Au4Ga3P3 (P3m1)

This crystal was built from Au4Ga3Sb3 (P3m1; itself a constructed crystal) by replacing Sb by P.

Method
Our DFT code relaxed the cell in r2SCAN, with our DFT code's soft PAW datasets, plane waves to 500 eV, Gaussian smearing of 0.1 eV. A copy was also relaxed with PBEsol (our DFT code) and the machine-learned potential PET-OMAD-S.

Computing times, on virtual CPUs of a shared Intel Xeon server
Method | k-points | One run
r2SCAN (our DFT code) | 9×9×3 | 2.5 min on 1 CPU
PBEsol (our DFT code) | 9×9×3 | 75 s on 1 CPU
revTPSS (VASP) | 9×9×3 | not given
HSE06 (our DFT code) | 9×9×3 | 85 s on 8 CPUs
PET-OMAD-S | n/a | under 1 s on 1 CPU
One run is the wall time to compute the 10-atom cell from scratch, at fixed geometry with those k-points, plus any analysis of its bands, orbitals and charges, which differs between methods.

A machine-learned potential finds that this structure, once disturbed, distorts and gains at least 115 meV per atom. The formation energy's elemental references include orthorhombic P. The density of states is a broadened average over interpolated bands, and can be 20% or more from the value at the Fermi level itself.

Structure
data_Au4Ga3P3
_symmetry_space_group_name_H-M 'P3m1'
_symmetry_Int_Tables_number 156
_cell_length_a 4.16
_cell_length_b 4.16
_cell_length_c 12.561
_cell_angle_alpha 90
_cell_angle_beta 90
_cell_angle_gamma 120
loop_
_atom_site_label
_atom_site_fract_x
_atom_site_fract_y
_atom_site_fract_z
Ga1 0 0 0.424
Ga2 0 0 0.7864
Ga3 0.3333 0.6667 0.2884
P1 0.3333 0.6667 0.9203
P2 0.6667 0.3333 0.1289
P3 0.6667 0.3333 0.5858
Au1 0 0 0.9902
Au2 0 0 0.2152
Au3 0.3333 0.6667 0.4983
Au4 0.3333 0.6667 0.7205

Stability
At 0 K, r2SCAN finds a vibration that is very soft or unstable. In r2SCAN it is unstable against its elements.

Properties
Formation energy (eV/atom): r2SCAN gives 0.107, PBEsol gives 0.048, PET-OMAD-S gives 0.049
Volume per atom (Å³): r2SCAN gives 18.83, PBEsol gives 18.41, PET-OMAD-S gives 18.17
Density of states at E_F (states/eV per atom): r2SCAN gives 0.30, PBEsol gives 0.34
Highest phonon at Γ (cm⁻¹): PBEsol gives 217, PET-OMAD-S gives 213

It has no band gap in r2SCAN. It has none in HSE06 either. MS1 in the program VASP has no result, as its relaxation didn't settle in 14 steps.